Relaxed structures: Ta(110) on KCl(110) (rock salt structure)

The metal film is strained to fit the substrate, and the learned potential PET-MAD placed it. DFT then relaxed the substrate's upper half and the film's two nearest planes, with the rest of the film rigid.

The interface (20 Cl, 20 K and 72 Ta atoms), relaxed in r2SCAN+rVV10:
112
Lattice="-8.8178 6.2352 0 -4.4089 -12.4703 0 0 0 27.7399" pbc="T T F"
K -6.615 -9.356 5.544
Cl -11.02 -6.239 5.5
Cl -6.611 -6.239 5.5
K -11.024 -3.121 5.544
K -6.615 -3.121 5.544
K -2.206 -3.121 5.544
Cl -11.02 -0.004 5.5
Cl -6.611 -0.004 5.5
Cl -2.202 -0.004 5.5
K -6.615 3.114 5.544
Cl -4.409 -9.353 7.645
K -8.818 -6.235 7.645
K -4.409 -6.235 7.645
Cl -8.818 -3.118 7.645
Cl -4.409 -3.118 7.645
K -8.818 0 7.645
K -4.409 0 7.645
K 0 0 7.645
Cl -8.818 3.118 7.645
Cl -4.409 3.118 7.645
K -6.615 -9.38 9.892
Cl -11.021 -6.264 9.873
Cl -2.245 -6.262 9.892
Cl -6.614 -6.198 9.881
Cl -2.196 -0.085 9.88
Cl -6.541 -0.029 9.882
K -11.156 -3.172 9.957
K -2.105 -3.18 9.985
K -6.73 -3.108 9.962
K -6.509 3.113 9.981
K -4.455 -6.594 12.002
K -8.836 -6.088 12.036
K -8.766 -0.072 11.975
K -4.325 0.254 12.023
K -8.798 5.995 12.034
Cl -4.712 -9.671 12.347
Cl -8.535 -9.136 12.322
Cl -9.192 -3.015 12.288
Cl -8.574 2.895 12.281
Cl -3.833 -3.093 13.227
Ta -8.054 -8.968 14.931
Ta -9.441 -2.7 14.929
Ta -8.313 2.55 14.937
Ta -5.31 -9.93 14.961
Ta -4.119 -4.879 15.183
Ta -2.11 -2.654 15.204
Ta -4.874 -1.576 15.173
Ta -10.748 -7.881 15.269
Ta -3.322 -7.859 15.276
Ta -6.127 -6.903 15.3
Ta -8.789 -5.836 15.347
Ta -11.395 -4.753 15.271
Ta -6.828 -3.771 15.299
Ta -7.524 -0.617 15.283
Ta -10.184 0.428 15.312
Ta -2.817 0.486 15.327
Ta -5.63 1.439 15.281
Ta -8.989 5.643 15.353
Ta -4.476 -3.217 17.427
Ta -4.961 -11.487 17.48
Ta -5.698 -8.44 17.48
Ta -8.405 -7.403 17.483
Ta -11.09 -6.329 17.519
Ta -3.742 -6.344 17.513
Ta -6.43 -5.311 17.516
Ta -9.123 -4.241 17.48
Ta -1.767 -4.238 17.498
Ta -11.819 -3.212 17.5
Ta -7.168 -2.175 17.512
Ta -9.864 -1.151 17.483
Ta -2.506 -1.128 17.503
Ta -5.211 -0.088 17.511
Ta -7.902 0.96 17.472
Ta -3.262 2.009 17.481
Ta -5.952 3.026 17.499
Ta -8.626 4.052 17.482
Ta -5.331 -9.969 19.827
Ta -8.025 -8.93 19.827
Ta -10.719 -7.891 19.827
Ta -3.371 -7.891 19.827
Ta -6.065 -6.852 19.827
Ta -8.76 -5.812 19.827
Ta -11.454 -4.773 19.827
Ta -4.106 -4.773 19.827
Ta -6.8 -3.734 19.827
Ta -9.495 -2.695 19.827
Ta -2.146 -2.695 19.827
Ta -4.841 -1.656 19.827
Ta -7.535 -0.616 19.827
Ta -10.229 0.423 19.827
Ta -2.881 0.423 19.827
Ta -5.576 1.462 19.827
Ta -8.27 2.501 19.827
Ta -9.005 5.619 19.827
Ta -4.963 -11.528 22.157
Ta -5.698 -8.41 22.157
Ta -8.392 -7.371 22.157
Ta -11.087 -6.332 22.157
Ta -3.738 -6.332 22.157
Ta -6.433 -5.293 22.157
Ta -9.127 -4.254 22.157
Ta -1.779 -4.254 22.157
Ta -11.822 -3.214 22.157
Ta -4.473 -3.214 22.157
Ta -7.168 -2.175 22.157
Ta -9.862 -1.136 22.157
Ta -2.514 -1.136 22.157
Ta -5.208 -0.097 22.157
Ta -7.902 0.942 22.157
Ta -3.249 1.982 22.157
Ta -5.943 3.021 22.157
Ta -8.637 4.06 22.157

The substrate's slab alone (20 Cl and 20 K atoms), relaxed in r2SCAN+rVV10:
40
Lattice="-8.8178 6.2352 0 -4.4089 -12.4703 0 0 0 27.7399" pbc="T T F"
K -6.615 -9.356 5.544
Cl -11.02 -6.239 5.5
Cl -6.611 -6.239 5.5
K -11.024 -3.121 5.544
K -6.615 -3.121 5.544
K -2.206 -3.121 5.544
Cl -11.02 -0.004 5.5
Cl -6.611 -0.004 5.5
Cl -2.202 -0.004 5.5
K -6.615 3.114 5.544
Cl -4.409 -9.353 7.645
K -8.818 -6.235 7.645
K -4.409 -6.235 7.645
Cl -8.818 -3.118 7.645
Cl -4.409 -3.118 7.645
K -8.818 0 7.645
K -4.409 0 7.645
K 0 0 7.645
Cl -8.818 3.118 7.645
Cl -4.409 3.118 7.645
K -6.612 -9.354 9.929
Cl -11.022 -6.236 9.911
Cl -6.614 -6.237 9.909
K -11.02 -3.12 9.924
K -6.628 -3.119 9.944
K -2.208 -3.123 9.938
Cl -11.021 -0.004 9.911
Cl -6.611 -0.001 9.913
Cl -2.205 -0.004 9.914
K -6.611 3.118 9.93
Cl -8.814 -9.348 12.049
K -8.812 -6.235 12
K -4.409 -6.242 12.001
Cl -8.805 -3.117 12.033
K -8.815 0 12.004
K -4.407 0.017 12.001
K -8.816 6.228 12.005
Cl -4.418 -9.361 12.057
Cl -4.391 -3.151 12.068
Cl -8.81 3.112 12.053

The substrate's slab alone (20 Cl and 20 K atoms), relaxed in r2SCAN+rVV10:
40
Lattice="-8.8178 6.2352 0 -4.4089 -12.4703 0 0 0 27.7399" pbc="T T F"
K -6.615 -9.356 5.544
Cl -11.02 -6.239 5.5
Cl -6.611 -6.239 5.5
K -11.024 -3.121 5.544
K -6.615 -3.121 5.544
K -2.206 -3.121 5.544
Cl -11.02 -0.004 5.5
Cl -6.611 -0.004 5.5
Cl -2.202 -0.004 5.5
K -6.615 3.114 5.544
Cl -4.409 -9.353 7.645
K -8.818 -6.235 7.645
K -4.409 -6.235 7.645
Cl -8.818 -3.118 7.645
Cl -4.409 -3.118 7.645
K -8.818 0 7.645
K -4.409 0 7.645
K 0 0 7.645
Cl -8.818 3.118 7.645
Cl -4.409 3.118 7.645
K -6.613 -9.353 9.85
Cl -11.022 -6.235 9.85
Cl -6.613 -6.235 9.85
Cl -2.204 -6.235 9.85
K -11.022 -3.118 9.85
K -6.613 -3.118 9.85
K -2.204 -3.118 9.85
Cl -6.613 0 9.85
Cl -2.204 0 9.85
K -6.613 3.118 9.85
K -8.817 -6.235 11.95
K -4.408 -6.235 11.95
K -8.817 0 11.95
K -4.408 0 11.95
K 0.001 0 11.95
Cl -4.411 -9.357 11.988
Cl -8.82 -3.122 11.988
Cl -4.411 -3.122 11.988
Cl -8.82 3.113 11.988
Cl -4.411 3.113 11.988

The strained film alone (72 Ta atoms), relaxed in r2SCAN+rVV10:
72
Lattice="-8.8178 6.2352 0 -4.4089 -12.4703 0 0 0 27.7399" pbc="T T F"
Ta -5.367 -10.156 14.334
Ta -8.062 -9.117 14.334
Ta -3.408 -8.078 14.334
Ta -6.102 -7.038 14.334
Ta -8.797 -5.999 14.334
Ta -11.491 -4.96 14.334
Ta -4.143 -4.96 14.334
Ta -6.837 -3.921 14.334
Ta -9.531 -2.881 14.334
Ta -2.183 -2.882 14.334
Ta -4.877 -1.842 14.334
Ta -7.572 -0.803 14.334
Ta -10.266 0.236 14.334
Ta -2.918 0.236 14.334
Ta -5.612 1.275 14.334
Ta -8.307 2.314 14.334
Ta -6.347 4.393 14.334
Ta -9.041 5.432 14.334
Ta -4.998 -11.716 16.577
Ta -5.733 -8.598 16.577
Ta -8.428 -7.559 16.577
Ta -11.122 -6.52 16.577
Ta -3.774 -6.52 16.577
Ta -6.468 -5.481 16.577
Ta -9.162 -4.441 16.577
Ta -1.814 -4.441 16.577
Ta -11.857 -3.402 16.577
Ta -4.509 -3.402 16.577
Ta -7.203 -2.363 16.577
Ta -9.897 -1.324 16.577
Ta -2.549 -1.324 16.577
Ta -5.243 -0.285 16.577
Ta -7.938 0.755 16.577
Ta -3.284 1.794 16.577
Ta -5.978 2.833 16.577
Ta -8.672 3.872 16.577
Ta -5.364 -10.157 18.898
Ta -8.058 -9.118 18.898
Ta -3.404 -8.079 18.898
Ta -6.099 -7.039 18.898
Ta -8.793 -6 18.898
Ta -11.487 -4.961 18.898
Ta -4.139 -4.961 18.898
Ta -6.833 -3.922 18.898
Ta -9.528 -2.883 18.898
Ta -2.18 -2.883 18.898
Ta -4.874 -1.843 18.898
Ta -7.568 -0.804 18.898
Ta -10.263 0.235 18.898
Ta -2.914 0.235 18.898
Ta -5.609 1.274 18.898
Ta -8.303 2.313 18.898
Ta -6.343 4.392 18.898
Ta -9.038 5.431 18.898
Ta -4.996 -11.716 21.228
Ta -5.731 -8.598 21.228
Ta -8.425 -7.559 21.228
Ta -11.12 -6.52 21.228
Ta -3.772 -6.52 21.228
Ta -6.466 -5.481 21.228
Ta -9.16 -4.441 21.228
Ta -1.812 -4.441 21.228
Ta -11.855 -3.402 21.228
Ta -4.506 -3.402 21.228
Ta -7.201 -2.363 21.228
Ta -9.895 -1.324 21.228
Ta -2.547 -1.324 21.228
Ta -5.241 -0.285 21.228
Ta -7.936 0.755 21.228
Ta -3.282 1.794 21.228
Ta -5.976 2.833 21.228
Ta -8.67 3.872 21.228
